Relaxed structures from a DFT study of an O vacancy near the interface of amorphous HfO2 on amorphous In2O3

They can include metastable forms and reference structures, such as a clean host or a free molecule. Learned potentials proposed many of the starting structures, and made any amorphous part.

A reaction's end (HHf40In52O157, charge +1), relaxed in HSE06:
250
Lattice="11 0 0 0 11 0 0 0 26.2338" pbc="T T T"
O 10.858 9.492 0.022
O 9.504 7.155 0.29
Hf 7.698 8.113 0.251
O 5.761 9.438 0.301
O 10.992 4.537 0.42
Hf 5.59 5.484 0.368
O 3.884 6.428 0.515
In 9.812 0.228 0.631
O 1.035 0.846 0.565
In 1.792 5.671 0.574
O 7.723 0.847 0.734
O 2.711 3.665 0.981
O 2.72 9.713 1.086
In 5.724 0.328 1.411
In 0.763 2.888 1.425
In 4.178 8.291 1.359
O 3.782 1.278 1.609
O 6.551 7.072 1.628
O 8.64 9.322 1.695
O 9.906 1.945 1.915
In 10.729 8.312 1.908
In 7.949 2.835 2.054
O 5.585 4.586 2.136
O 1.521 7.225 2.06
In 2.11 0.153 2.458
O 6.126 2.001 2.639
In 4.211 3.054 2.713
O 1.033 4.742 2.91
O 8.314 4.688 3.006
O 0.227 10.142 3.08
O 1.366 1.944 3.293
O 4.198 7.582 3.338
O 5.663 10.204 3.267
In 6.606 5.884 3.442
In 7.493 9.199 3.374
In 10.184 5.306 3.629
O 10.078 7.411 3.745
In 2.367 6.435 3.781
In 10.3 1.427 3.943
O 8.27 1.999 4.112
O 3.506 4.497 4.176
O 7.218 7.546 4.472
O 2.683 10.555 4.513
In 6.365 0.95 4.574
O 4.377 2.002 4.656
In 1.598 3.593 4.669
O 10.46 3.404 4.782
In 4.231 9.048 4.841
In 0.812 9.562 5.038
O 7.925 10.435 4.96
O 2.253 8.021 5.29
O 6.443 4.991 5.407
In 8.335 3.553 5.543
O 1.303 5.564 5.582
In 8.993 7.488 5.639
O 10.739 0.447 5.701
O 9.258 5.46 5.683
In 4.824 3.712 5.809
In 3.234 0.86 6.13
O 6.715 2.379 6.224
O 5.111 10.679 6.158
O 1.853 2.523 6.441
O 10.387 8.864 6.46
O 4.663 7.906 6.608
In 9.038 10.518 6.668
In 10.793 4.919 7.022
In 2.641 6.706 6.987
In 6.042 6.322 7.125
O 4.202 5.194 7.219
O 7.618 7.831 7.182
O 9.682 3.079 7.437
In 0.374 1.542 7.543
O 4.246 2.325 7.455
O 1.93 10.868 7.624
In 5.769 9.314 7.838
In 6.034 1.335 7.856
O 7.45 10.741 8.052
O 1.594 4.996 8.154
O 10.116 6.429 8.312
O 10.184 0.05 8.404
In 2.984 3.574 8.514
O 7.3 5.123 8.587
O 1.726 7.661 8.582
In 0.426 9.243 8.615
O 4.771 10.915 8.991
In 8.307 7.127 9.07
O 5.95 7.644 9.091
In 8.739 3.461 9.331
O 1.57 2.112 9.381
In 2.727 0.275 9.59
O 6.667 2.34 9.583
In 0.713 6.048 9.722
O 9.613 8.819 9.713
O 10.477 4.333 9.971
In 8.694 10.765 9.994
In 6.071 4.431 10.147
O 4.082 4.126 10.151
O 1.439 9.921 10.486
O 9.379 1.767 10.611
In 5.694 0.759 10.826
O 6.807 9.996 10.812
In 0.424 2.892 11.073
In 5.766 7.957 11.126
O 7.935 7.238 11.16
O 3.717 0.956 11.324
O 7.855 4.217 11.275
O 1.667 4.737 11.506
O 0.486 7.143 11.471
O 3.654 7.415 11.476
O 5.74 5.82 11.718
In 9.689 8.228 11.814
In 3.655 5.308 11.9
In 2.028 8.57 11.962
O 9.127 10.273 12.102
In 8.36 2.562 12.385
O 6.791 1.196 12.503
O 1.063 1.619 12.733
O 10.268 3.646 12.835
In 7.652 5.786 12.757
In 0.216 5.49 12.95
In 3.167 1.992 12.997
O 4.416 3.571 13.118
O 5.911 8.73 13.099
In 7.282 10.289 13.239
In 10.64 0.01 13.289
O 0.192 9.012 13.344
O 9.457 6.75 13.383
O 3.146 9.002 13.709
O 9.336 1.575 14.005
O 7.242 3.699 14.141
O 3.892 5.909 14.098
O 1.511 4.044 14.268
Hf 4.663 7.811 14.431
O 6.465 6.258 14.477
O 3.767 0.855 14.616
Hf 0.173 2.658 14.617
O 0.723 6.489 14.724
Hf 5.316 4.37 14.761
O 8.652 9.272 14.775
O 0.625 0.512 15.107
Hf 10.415 8.045 15.125
In 2.357 10.304 15.101
O 6.961 0.482 15.15
Hf 8.002 2.338 15.542
Hf 2.352 5.546 15.524
O 9.718 3.702 15.632
O 3.564 3.89 15.936
O 5.842 8.419 15.886
O 1.129 8.791 15.864
Hf 5.02 0.861 16.203
O 5.909 2.697 16.2
O 9.139 6.597 16.212
O 3.273 7.287 16.206
Hf 7.062 6.966 16.434
H 3.619 9.905 16.424
Hf 8.116 10.246 16.517
O 9.169 0.993 16.586
O 0.901 2.428 16.593
O 5.69 5.406 16.645
O 10.056 9.606 16.991
Hf 9.369 4.826 17.251
O 1.656 5.086 17.347
Hf 0.091 0.73 17.422
O 8.004 3.343 17.41
O 6.191 10.753 17.42
Hf 2.192 8.375 17.53
O 3.647 1.22 17.59
Hf 2.536 3.173 17.643
O 7.791 8.48 17.673
Hf 6.223 4.089 17.993
O 1.495 10.354 17.975
O 0.464 7.455 18.135
O 7.593 5.718 18.219
O 4.392 3.482 18.548
O 10.542 4.46 18.773
Hf 9.844 8.684 18.829
O 8.39 10.462 18.821
O 1.504 1.711 18.938
O 10.099 1.524 19.064
O 3.283 9.133 19.148
Hf 6.505 9.73 19.105
O 2.952 6.565 19.302
Hf 2.919 0.189 19.364
Hf 1.09 5.834 19.385
O 5.825 7.882 19.363
O 2.12 3.963 19.62
O 8.965 7.272 19.913
O 4.979 10.832 19.896
Hf 0.218 2.932 20.125
O 6.117 4.494 20.069
Hf 7.104 6.434 20.24
O 10.424 9.917 20.279
Hf 8.917 0.612 20.456
Hf 4.091 3.634 20.53
Hf 3.97 7.71 20.468
O 7.196 1.818 20.627
O 0.431 7.44 20.654
O 3.62 1.71 20.819
O 7.159 10.234 21.066
O 0.244 4.909 21.169
O 1.905 10.742 21.189
O 9.581 2.476 21.345
O 8.415 5.145 21.269
O 5.413 6.695 21.467
Hf 5.64 0.779 21.577
Hf 0.799 9.112 21.746
Hf 7.429 3.515 21.848
O 3.196 4.749 21.924
Hf 9.858 6.544 21.864
O 1.08 2.476 21.972
O 7.763 7.566 22.045
O 2.731 8.085 21.997
O 5.364 2.858 22.143
O 9.293 0.121 22.4
O 9.97 8.519 22.662
O 4.241 10.928 22.734
Hf 2.472 1.076 22.794
Hf 8.018 9.555 22.905
Hf 1.306 4.443 22.991
O 6.411 4.825 23.155
O 0.666 6.462 23.152
Hf 10.22 1.781 23.29
Hf 6.382 6.842 23.385
O 6.76 0.333 23.523
O 8.193 2.785 23.52
Hf 4.399 4.417 23.616
O 6.117 8.867 23.63
O 0.812 0.59 23.8
O 2.99 2.833 23.783
O 1.11 9.028 23.83
O 9.272 6.244 23.932
O 4.48 6.467 23.918
O 10.761 3.645 23.993
Hf 2.557 7.315 23.988
O 2.482 5.218 24.47
Hf 4.989 10.309 24.555
Hf 10.439 7.865 24.712
O 8.54 8.99 24.815
O 3.13 0.471 24.862
O 3.462 8.938 24.906
O 9.359 1.127 25.027
Hf 7.43 1.766 25.116
In 9.425 4.704 25.336
O 6.837 6.574 25.388
O 4.99 3.898 25.491
Hf 1.737 10.152 25.531
O 5.484 1.116 25.607
O 1.232 7.304 25.593
In 3.568 2.258 25.88
O 7.859 3.578 26.2

A reaction's end (HHf40In52O157, charge +1), relaxed in HSE06:
250
Lattice="11 0 0 0 11 0 0 0 26.2338" pbc="T T T"
O 10.865 9.498 0.042
Hf 5.549 5.514 0.348
O 9.496 7.17 0.305
Hf 7.694 8.133 0.254
O 5.787 9.465 0.288
O 10.985 4.532 0.41
O 3.848 6.458 0.532
In 9.816 0.238 0.627
O 1.047 0.843 0.571
In 1.768 5.678 0.62
O 7.73 0.852 0.725
O 2.71 3.672 0.989
O 2.749 9.697 1.125
In 5.731 0.35 1.4
In 0.761 2.889 1.42
In 4.251 8.304 1.393
O 3.782 1.284 1.607
O 6.483 7.142 1.639
O 8.637 9.329 1.707
O 9.904 1.954 1.912
In 10.703 8.329 1.932
In 7.95 2.856 2.038
O 5.576 4.615 2.115
O 1.476 7.232 2.092
In 2.116 0.159 2.469
O 6.125 2.025 2.628
In 4.208 3.074 2.696
O 1.014 4.741 2.895
O 8.299 4.716 2.985
O 0.216 10.16 3.087
O 5.648 10.208 3.242
O 1.357 1.948 3.294
In 6.582 5.903 3.437
O 4.187 7.578 3.366
In 7.474 9.202 3.374
In 10.169 5.317 3.622
In 2.354 6.453 3.793
O 10.053 7.421 3.763
In 10.291 1.44 3.94
O 8.263 2.02 4.102
O 3.498 4.507 4.163
O 7.2 7.555 4.481
O 2.671 10.56 4.509
In 6.353 0.961 4.557
O 4.362 2.009 4.637
In 1.596 3.599 4.654
O 10.457 3.42 4.791
In 4.213 9.056 4.849
O 7.911 10.452 4.946
In 0.796 9.576 5.043
O 2.229 8.038 5.307
O 6.425 4.999 5.4
In 8.311 3.562 5.539
O 1.298 5.572 5.564
In 8.973 7.489 5.649
O 10.72 0.454 5.697
O 9.233 5.462 5.676
In 4.81 3.714 5.795
In 3.222 0.868 6.116
O 5.099 10.684 6.139
O 6.694 2.384 6.21
O 1.838 2.532 6.433
O 10.366 8.871 6.466
O 4.646 7.906 6.595
In 9.018 10.533 6.66
In 10.783 4.893 6.985
In 2.626 6.709 6.988
In 6.011 6.32 7.129
O 4.178 5.189 7.204
O 7.592 7.823 7.201
O 4.233 2.322 7.441
O 9.658 3.07 7.434
In 0.356 1.54 7.534
O 1.914 10.868 7.595
In 6.018 1.326 7.836
In 5.754 9.313 7.832
O 7.433 10.74 8.03
O 1.566 4.983 8.131
O 10.131 6.424 8.267
O 10.168 0.046 8.398
In 2.954 3.562 8.488
O 7.292 5.122 8.582
O 1.738 7.65 8.606
In 0.408 9.222 8.586
In 8.336 7.094 9.04
O 4.752 10.906 8.966
O 5.827 7.627 9.068
In 8.714 3.432 9.333
O 1.539 2.112 9.362
In 2.712 0.283 9.557
O 6.65 2.332 9.562
In 0.691 6.018 9.708
O 9.607 8.803 9.7
O 10.432 4.333 9.988
In 8.703 10.758 10.001
O 4.048 4.152 10.11
In 6.044 4.41 10.122
O 1.413 9.927 10.427
O 9.363 1.764 10.613
O 6.812 9.972 10.734
In 5.689 0.728 10.808
In 0.391 2.871 11.07
O 7.929 7.217 11.108
In 5.824 7.964 11.082
O 3.711 0.987 11.265
O 7.807 4.166 11.289
O 0.456 7.127 11.44
O 1.645 4.732 11.483
O 5.71 5.846 11.64
In 9.652 8.226 11.808
In 3.642 5.253 11.905
O 3.643 7.439 11.9
In 1.897 8.616 11.943
O 9.113 10.287 12.115
In 8.345 2.52 12.42
O 6.782 1.141 12.486
O 1.06 1.603 12.713
In 7.64 5.757 12.696
O 10.259 3.625 12.849
In 0.204 5.481 12.946
In 3.17 1.993 12.96
O 5.858 8.736 13.028
O 4.462 3.568 13.053
O 9.43 6.699 13.336
O 0.091 8.948 13.309
In 7.268 10.271 13.276
In 10.668 10.962 13.356
O 2.97 9.25 13.623
O 9.354 1.535 14.032
O 3.861 5.844 14.075
Hf 4.315 7.854 14.059
O 7.248 3.547 14.167
O 1.544 4.021 14.228
O 6.507 6.121 14.422
O 3.919 1.016 14.579
Hf 0.195 2.643 14.596
Hf 5.341 4.311 14.744
O 0.678 6.413 14.78
O 8.551 9.207 14.752
O 0.678 0.564 15.13
Hf 10.327 7.98 15.138
O 6.986 0.451 15.195
In 2.556 10.426 15.329
Hf 2.359 5.49 15.511
Hf 8.047 2.277 15.59
O 5.642 8.374 15.596
O 9.737 3.639 15.669
O 0.98 8.852 15.793
O 3.591 3.837 15.919
O 3.2 7.344 16.024
O 9.045 6.478 16.145
Hf 5.046 0.907 16.225
O 5.96 2.711 16.254
Hf 7.035 6.879 16.322
H 5.205 8.795 16.344
Hf 8.121 10.144 16.55
O 9.249 0.858 16.616
O 0.954 2.506 16.597
O 5.674 5.383 16.637
O 9.815 9.056 16.978
Hf 9.372 4.795 17.271
Hf 2.132 8.447 17.337
Hf 0.148 0.843 17.431
O 1.826 5.105 17.407
O 8.046 3.293 17.471
O 7.281 8.478 17.483
O 6.206 10.807 17.476
O 3.647 1.192 17.637
Hf 2.602 3.153 17.664
Hf 6.26 4.086 18.004
O 0.605 7.365 18.125
O 7.601 5.716 18.197
O 1.158 10.239 18.168
O 4.442 3.475 18.555
O 10.618 4.468 18.749
O 8.5 10.282 18.818
O 1.511 1.678 18.931
O 10.085 1.558 19.049
Hf 10.158 8.697 18.98
O 3.208 9.049 19.052
Hf 6.538 9.693 19.108
Hf 2.902 0.121 19.379
Hf 1.216 5.817 19.387
O 5.816 7.885 19.444
O 2.143 3.893 19.639
O 3.121 6.341 19.589
O 8.963 7.379 19.842
O 4.933 10.682 19.956
Hf 0.229 2.942 20.121
O 6.152 4.513 20.083
Hf 7.127 6.461 20.241
Hf 8.937 0.583 20.452
Hf 4.115 3.655 20.532
Hf 4.001 7.748 20.514
O 10.465 10.025 20.457
O 7.197 1.813 20.605
O 0.419 7.557 20.598
O 3.677 1.693 20.772
O 0.279 4.953 21.149
O 7.191 10.251 21.053
O 1.977 10.731 21.21
O 9.593 2.481 21.334
O 8.456 5.171 21.25
O 5.441 6.702 21.517
Hf 5.638 0.773 21.552
Hf 7.45 3.523 21.821
Hf 0.845 9.15 21.838
Hf 9.88 6.583 21.865
O 1.103 2.495 21.967
O 3.205 4.708 21.962
O 7.803 7.571 22.039
O 5.378 2.864 22.137
O 2.751 8.106 22.057
O 9.236 0.173 22.43
O 9.988 8.544 22.703
Hf 2.49 1.096 22.806
O 4.255 10.957 22.753
Hf 8.022 9.575 22.914
Hf 1.319 4.468 22.983
O 0.686 6.497 23.121
O 6.445 4.82 23.157
Hf 10.229 1.794 23.278
Hf 6.418 6.836 23.392
O 6.761 0.328 23.529
O 8.199 2.791 23.504
Hf 4.425 4.41 23.619
O 6.127 8.864 23.624
O 0.811 0.567 23.737
O 3.015 2.823 23.814
O 9.287 6.258 23.928
O 1.132 9.024 23.896
O 10.767 3.662 23.975
O 4.522 6.449 23.979
Hf 2.584 7.308 24.032
O 2.488 5.221 24.466
Hf 5.003 10.317 24.556
Hf 10.441 7.878 24.74
O 8.54 9.01 24.83
O 3.123 0.462 24.877
O 3.49 8.931 24.938
O 9.382 1.155 25.03
Hf 7.442 1.77 25.102
In 9.425 4.7 25.319
O 6.86 6.572 25.411
O 4.991 3.904 25.505
O 5.487 1.132 25.6
O 1.224 7.28 25.608
Hf 1.771 10.135 25.585
In 3.57 2.261 25.885
O 7.872 3.571 26.186
